Relaxed structures: P63mc ZnO(11-20) on I-42d CuAlS2(101)

2 cells of ZnO(11-20) on 2 of CuAlS2(101), with [0001] along [010]; the film is strained by +4.5% and +1.5% in the plane and −3.3% along its normal. The learned potential PET-MAD placed the film on the substrate, for up to three pairs of terminations. DFT then relaxed up to 6 Å on each side of the interface, with the rest of the substrate held and the rest of the film rigid, and the same atoms of each slab alone.

The interface (16 Al, 16 Cu, 56 O, 32 S and 56 Zn atoms), relaxed in r2SCAN+rVV10:
176
Lattice="5.2772 0 0 0 11.7037 0 0 0 53.76" pbc="T T F"
S 3.625 3.98 7.058
S 0.986 9.832 7.058
Cu 5.18 2.683 7.667
Cu 2.542 8.535 7.667
Cu 4.951 5.254 8.296
Cu 2.312 11.106 8.296
S 1.429 1.525 8.597
S 4.068 7.377 8.597
Al 2.724 3.387 9
Al 0.085 9.239 9
S 1.389 5.112 9.714
S 4.028 10.964 9.714
Al 5.268 1.062 10.295
Al 2.629 6.914 10.295
S 3.947 2.801 10.853
S 1.308 8.653 10.853
Cu 5.276 4.571 11.457
Cu 2.637 10.423 11.457
S 1.284 0.474 12.052
S 3.923 6.326 12.052
Cu 2.639 2.234 12.64
Cu 0 8.086 12.64
S 1.319 4.01 13.26
S 3.958 9.862 13.26
Al 2.639 5.755 13.818
Al 0 11.607 13.818
S 3.993 1.663 14.407
S 1.354 7.515 14.407
Al 0 3.424 14.996
Al 2.639 9.276 14.996
S 3.958 5.169 15.553
S 1.319 11.02 15.553
Cu 2.639 1.093 16.173
Cu 0 6.945 16.173
S 1.284 2.853 16.762
S 3.923 8.705 16.762
Cu 2.639 4.614 17.351
Cu 0 10.466 17.351
S 3.958 0.538 17.971
S 1.319 6.39 17.971
Al 0 2.283 18.528
Al 2.639 8.134 18.528
S 3.993 4.043 19.117
S 1.354 9.895 19.117
Al 0.004 5.809 19.72
Al 2.638 11.655 19.7
S 1.326 1.691 20.261
S 3.945 7.545 20.294
Cu 2.616 3.488 20.849
Cu 5.27 9.322 20.894
S 1.347 5.275 21.449
S 3.874 11.073 21.494
Cu 5.268 1.106 22.018
Cu 2.711 6.99 22.191
S 4.054 2.961 22.541
S 1.293 8.753 22.716
Al 2.494 10.571 23.216
Al 0.137 4.656 23.253
S 1.194 0.584 23.884
S 4.18 6.421 23.942
Al 2.736 2.261 24.204
Al 5.23 8.356 24.49
S 1.593 4.133 24.849
S 3.739 9.989 24.991
O 3.571 1.658 25.599
Zn 5.195 0.725 26.124
O 0.575 8.197 26.145
Zn 2.513 8.447 26.391
Zn 5.018 6.324 26.477
Zn 2.465 2.677 26.794
O 3.23 6.773 26.835
O 0.747 2.075 27.167
O 0.322 11.181 27.745
Zn 4.997 9.317 27.835
O 0.478 5.401 27.997
O 3.017 9.483 28.021
Zn 5.154 3.504 28.093
Zn 2.449 5.55 28.05
O 3.196 3.715 28.205
Zn 2.196 11.212 28.18
O 3.05 0.666 29.448
Zn 5.071 0.659 29.386
O 0.397 8.384 29.443
Zn 5.028 6.488 29.535
Zn 2.382 2.558 29.639
Zn 2.407 8.376 29.561
O 3.062 6.545 29.679
O 0.423 2.498 29.754
O 0.406 11.321 31.024
O 0.402 5.482 31.11
Zn 5.053 9.422 31.066
O 3.049 9.466 31.105
Zn 2.408 11.344 31.115
O 3.044 3.609 31.165
Zn 5.016 3.62 31.176
Zn 2.384 5.465 31.153
O 3.047 0.672 32.672
Zn 5.043 0.657 32.673
O 0.41 2.539 32.673
Zn 2.404 2.554 32.672
O 3.047 6.523 32.672
Zn 5.043 6.508 32.673
O 0.41 8.391 32.673
Zn 2.404 8.405 32.672
O 3.047 3.597 34.235
Zn 5.043 3.583 34.236
O 0.41 5.465 34.236
Zn 2.404 5.479 34.235
O 3.047 9.449 34.235
Zn 5.043 9.434 34.236
O 0.41 11.317 34.236
Zn 2.404 11.331 34.235
O 3.047 0.672 35.798
Zn 5.043 0.657 35.799
O 0.41 2.539 35.8
Zn 2.404 2.554 35.799
O 3.047 6.523 35.798
Zn 5.043 6.508 35.799
O 0.41 8.391 35.8
Zn 2.404 8.405 35.799
O 3.047 3.597 37.362
Zn 5.043 3.583 37.362
O 0.41 5.465 37.363
Zn 2.404 5.479 37.362
O 3.047 9.449 37.362
Zn 5.043 9.434 37.362
O 0.41 11.317 37.363
Zn 2.404 11.331 37.362
O 3.047 0.672 38.925
Zn 5.043 0.657 38.925
O 0.41 2.539 38.926
Zn 2.404 2.554 38.925
O 3.047 6.523 38.925
Zn 5.043 6.508 38.925
O 0.41 8.391 38.926
Zn 2.404 8.405 38.925
O 3.047 3.597 40.488
Zn 5.043 3.583 40.489
O 0.41 5.465 40.489
Zn 2.404 5.479 40.488
O 3.047 9.449 40.488
Zn 5.043 9.434 40.489
O 0.41 11.317 40.489
Zn 2.404 11.331 40.488
O 3.047 0.672 42.051
Zn 5.043 0.657 42.052
O 0.41 2.539 42.053
Zn 2.404 2.554 42.051
O 3.047 6.523 42.051
Zn 5.043 6.508 42.052
O 0.41 8.391 42.053
Zn 2.404 8.405 42.051
O 3.037 3.588 43.614
Zn 5.03 3.597 43.58
O 0.398 5.477 43.617
Zn 2.392 5.466 43.581
O 3.037 9.44 43.614
Zn 5.03 9.449 43.58
O 0.398 11.329 43.617
Zn 2.392 11.318 43.581
O 3.044 0.656 45.176
Zn 5.033 0.695 45.228
Zn 2.395 2.52 45.229
O 0.405 2.56 45.177
O 3.044 6.508 45.176
Zn 5.033 6.547 45.228
O 0.405 8.412 45.177
Zn 2.395 8.372 45.229
Zn 4.906 3.814 46.454
Zn 2.265 5.255 46.456
Zn 4.906 9.666 46.454
Zn 2.265 11.107 46.456
O 3.073 3.587 46.698
O 0.433 5.485 46.701
O 3.073 9.438 46.698
O 0.433 11.337 46.701

The strained slab of P63mc ZnO(11-20) alone (56 O and 56 Zn atoms), relaxed in r2SCAN+rVV10:
112
Lattice="5.2772 0 0 0 11.7037 0 0 0 33.6" pbc="T T F"
O 3.118 0.668 6.684
O 0.478 2.564 6.682
O 3.117 6.519 6.685
O 0.478 8.416 6.683
Zn 4.951 0.894 6.931
Zn 2.31 2.336 6.928
Zn 4.951 6.745 6.93
Zn 2.31 8.188 6.928
O 3.087 3.589 8.21
Zn 5.077 3.626 8.155
O 0.449 5.491 8.207
Zn 2.438 5.452 8.152
O 3.087 9.44 8.208
Zn 5.077 9.477 8.154
O 0.45 11.343 8.208
Zn 2.439 11.304 8.152
O 3.08 0.671 9.766
Zn 5.074 0.674 9.806
Zn 2.436 2.549 9.805
O 0.441 2.555 9.765
O 3.079 6.522 9.767
Zn 5.074 6.526 9.806
O 0.442 8.407 9.765
Zn 2.436 8.401 9.806
O 3.086 3.61 11.337
Zn 5.081 3.588 11.326
O 0.448 5.465 11.336
Zn 2.442 5.485 11.324
Zn 5.081 9.44 11.326
O 3.087 9.462 11.337
O 0.448 11.317 11.337
Zn 2.443 11.337 11.324
O 3.083 0.677 12.889
Zn 5.078 0.662 12.889
O 0.445 2.544 12.89
Zn 2.439 2.559 12.889
O 3.083 6.529 12.889
Zn 5.078 6.514 12.889
O 0.445 8.396 12.89
Zn 2.439 8.411 12.889
O 3.083 3.603 14.452
Zn 5.078 3.588 14.452
O 0.445 5.47 14.453
Zn 2.439 5.485 14.452
Zn 5.078 9.44 14.452
O 3.083 9.455 14.452
O 0.445 11.322 14.453
Zn 2.439 11.337 14.452
O 3.083 0.677 16.015
Zn 5.078 0.662 16.016
O 0.445 2.544 16.016
Zn 2.439 2.559 16.015
O 3.083 6.529 16.015
Zn 5.078 6.514 16.016
O 0.445 8.396 16.016
Zn 2.439 8.411 16.015
O 3.083 3.603 17.578
Zn 5.078 3.588 17.579
O 0.445 5.47 17.579
Zn 2.439 5.485 17.578
Zn 5.078 9.44 17.579
O 3.083 9.455 17.578
O 0.445 11.322 17.579
Zn 2.439 11.337 17.578
O 3.083 0.677 19.141
Zn 5.078 0.662 19.142
O 0.445 2.544 19.143
Zn 2.439 2.559 19.142
O 3.083 6.529 19.141
Zn 5.078 6.514 19.142
O 0.445 8.396 19.143
Zn 2.439 8.411 19.142
O 3.083 3.603 20.705
Zn 5.078 3.588 20.705
O 0.445 5.47 20.706
Zn 2.439 5.485 20.705
Zn 5.078 9.44 20.705
O 3.083 9.455 20.705
O 0.445 11.322 20.706
Zn 2.439 11.337 20.705
O 3.083 0.677 22.268
Zn 5.078 0.662 22.268
O 0.445 2.544 22.269
Zn 2.439 2.559 22.268
O 3.083 6.529 22.268
Zn 5.078 6.514 22.268
O 0.445 8.396 22.269
Zn 2.439 8.411 22.268
O 3.072 3.594 23.831
Zn 5.066 3.603 23.797
O 0.434 5.483 23.833
Zn 2.428 5.471 23.797
O 3.072 9.445 23.831
Zn 5.066 9.454 23.797
O 0.434 11.335 23.833
Zn 2.428 11.323 23.797
O 3.079 0.661 25.393
Zn 5.069 0.7 25.444
Zn 2.43 2.525 25.445
O 0.441 2.566 25.394
O 3.079 6.513 25.393
Zn 5.069 6.552 25.444
O 0.441 8.417 25.394
Zn 2.43 8.377 25.445
Zn 4.941 3.82 26.671
Zn 2.301 5.261 26.673
Zn 4.941 9.672 26.671
Zn 2.301 11.113 26.673
O 3.108 3.592 26.915
O 0.469 5.49 26.918
O 3.108 9.444 26.915
O 0.469 11.342 26.918

The interface (16 Al, 16 Cu, 56 O, 32 S and 56 Zn atoms), relaxed in r2SCAN+rVV10:
176
Lattice="5.2772 0 0 0 11.7037 0 0 0 53.76" pbc="T T F"
S 1.328 1.626 7.091
S 3.966 7.478 7.091
S 1.307 5.178 8.023
S 3.946 11.03 8.023
Al 2.225 3.203 8.249
Al 4.864 9.055 8.249
Al 0.011 0.973 8.729
Al 2.65 6.825 8.729
S 4.05 2.791 9.433
S 1.412 8.643 9.433
Cu 0.157 4.574 9.892
Cu 2.795 10.426 9.892
S 1.29 0.417 10.546
S 3.929 6.269 10.546
Cu 2.597 2.208 11.095
Cu 5.235 8.059 11.095
S 1.332 4.004 11.772
S 3.97 9.855 11.772
Al 2.639 5.755 12.32
Al 0 11.607 12.32
S 3.993 1.663 12.909
S 1.354 7.515 12.909
Al 0 3.424 13.498
Al 2.639 9.276 13.498
S 3.958 5.169 14.055
S 1.319 11.02 14.055
Cu 2.639 1.093 14.675
Cu 0 6.945 14.675
S 1.284 2.853 15.264
S 3.923 8.705 15.264
Cu 2.639 4.614 15.853
Cu 0 10.466 15.853
S 3.958 0.538 16.473
S 1.319 6.39 16.473
Al 0 2.283 17.03
Al 2.639 8.134 17.03
S 3.993 4.043 17.619
S 1.354 9.895 17.619
Al 0 5.803 18.208
Al 2.639 11.655 18.208
S 1.319 1.696 18.766
S 3.958 7.548 18.766
Cu 2.639 3.472 19.385
Cu 0 9.324 19.385
S 1.303 5.237 19.941
S 3.92 11.095 19.998
Cu 2.619 7.008 20.548
Cu 0.106 1.077 20.646
S 3.998 2.863 21.117
S 1.323 8.781 21.18
Al 5.274 4.63 21.674
Al 2.64 10.517 21.777
S 4.015 6.415 22.258
S 1.372 0.55 22.511
Al 2.728 2.367 22.913
Al 0.044 8.128 22.939
S 1.388 4.122 23.346
S 4.06 9.968 23.473
Cu 2.434 6.11 23.781
Cu 5.234 0.202 24.312
Cu 2.536 9.024 24.691
S 3.821 1.929 24.788
S 1.017 7.469 24.819
Cu 0.481 2.947 25.102
Zn 3.682 3.704 26.445
O 1.723 3.752 26.436
O 4.395 5.461 26.417
O 4.883 11.388 26.4
Zn 1.026 5.575 26.483
O 2.249 9.688 26.607
Zn 1.486 11.42 26.601
Zn 4.164 9.674 26.691
Zn 4.049 0.792 27.88
O 1.905 6.606 27.934
Zn 3.894 6.564 27.899
O 2.052 0.864 28.01
Zn 1.243 2.698 28.007
O 4.536 2.671 27.98
O 4.68 8.423 28.018
Zn 1.401 8.494 27.954
Zn 3.93 3.711 29.546
Zn 1.283 5.6 29.535
O 4.573 5.585 29.527
O 1.995 9.563 29.541
Zn 1.359 11.444 29.545
O 4.636 11.42 29.479
O 1.939 3.728 29.55
Zn 3.985 9.535 29.563
O 1.982 0.789 31.086
Zn 3.978 0.764 31.06
O 4.603 2.645 31.087
Zn 1.317 2.667 31.098
O 1.962 6.644 31.079
Zn 3.954 6.621 31.082
Zn 1.329 8.517 31.093
O 4.616 8.499 31.102
O 1.969 3.717 32.643
Zn 3.964 3.702 32.643
Zn 1.325 5.599 32.643
O 4.608 5.585 32.644
O 1.969 9.569 32.643
Zn 3.964 9.554 32.643
O 4.608 11.437 32.644
Zn 1.325 11.451 32.643
O 1.969 0.791 34.206
Zn 3.964 0.776 34.207
Zn 1.325 2.674 34.206
O 4.608 2.659 34.207
O 1.969 6.643 34.206
Zn 3.964 6.628 34.207
Zn 1.325 8.525 34.206
O 4.608 8.511 34.207
O 1.969 3.717 35.769
Zn 3.964 3.702 35.77
Zn 1.325 5.599 35.769
O 4.608 5.585 35.77
O 1.969 9.569 35.769
Zn 3.964 9.554 35.77
O 4.608 11.437 35.77
Zn 1.325 11.451 35.769
O 1.969 0.791 37.332
Zn 3.964 0.776 37.333
Zn 1.325 2.674 37.333
O 4.608 2.659 37.334
O 1.969 6.643 37.332
Zn 3.964 6.628 37.333
Zn 1.325 8.525 37.333
O 4.608 8.511 37.334
O 1.969 3.717 38.896
Zn 3.964 3.702 38.896
Zn 1.325 5.599 38.896
O 4.608 5.585 38.897
O 1.969 9.569 38.896
Zn 3.964 9.554 38.896
O 4.608 11.437 38.897
Zn 1.325 11.451 38.896
O 1.969 0.791 40.459
Zn 3.964 0.776 40.459
Zn 1.325 2.674 40.459
O 4.608 2.659 40.46
O 1.969 6.643 40.459
Zn 3.964 6.628 40.459
Zn 1.325 8.525 40.459
O 4.608 8.511 40.46
O 1.969 3.717 42.022
Zn 3.964 3.702 42.023
Zn 1.325 5.599 42.022
O 4.608 5.585 42.023
O 1.969 9.569 42.022
Zn 3.964 9.554 42.023
O 4.608 11.437 42.023
Zn 1.325 11.451 42.022
O 1.958 0.782 43.585
Zn 3.952 0.791 43.551
Zn 1.313 2.66 43.551
O 4.597 2.671 43.587
O 1.958 6.634 43.585
Zn 3.952 6.643 43.551
Zn 1.313 8.512 43.551
O 4.597 8.523 43.587
O 1.965 3.701 45.147
O 4.604 5.606 45.148
O 1.965 9.553 45.147
O 4.604 11.458 45.148
Zn 3.955 3.741 45.199
Zn 1.316 5.566 45.2
Zn 3.955 9.592 45.199
Zn 1.316 11.417 45.2
Zn 3.827 1.008 46.425
Zn 1.187 2.45 46.427
Zn 3.827 6.86 46.425
Zn 1.187 8.301 46.427
O 1.994 0.781 46.669
O 4.632 2.679 46.672
O 1.994 6.633 46.669
O 4.632 8.531 46.672
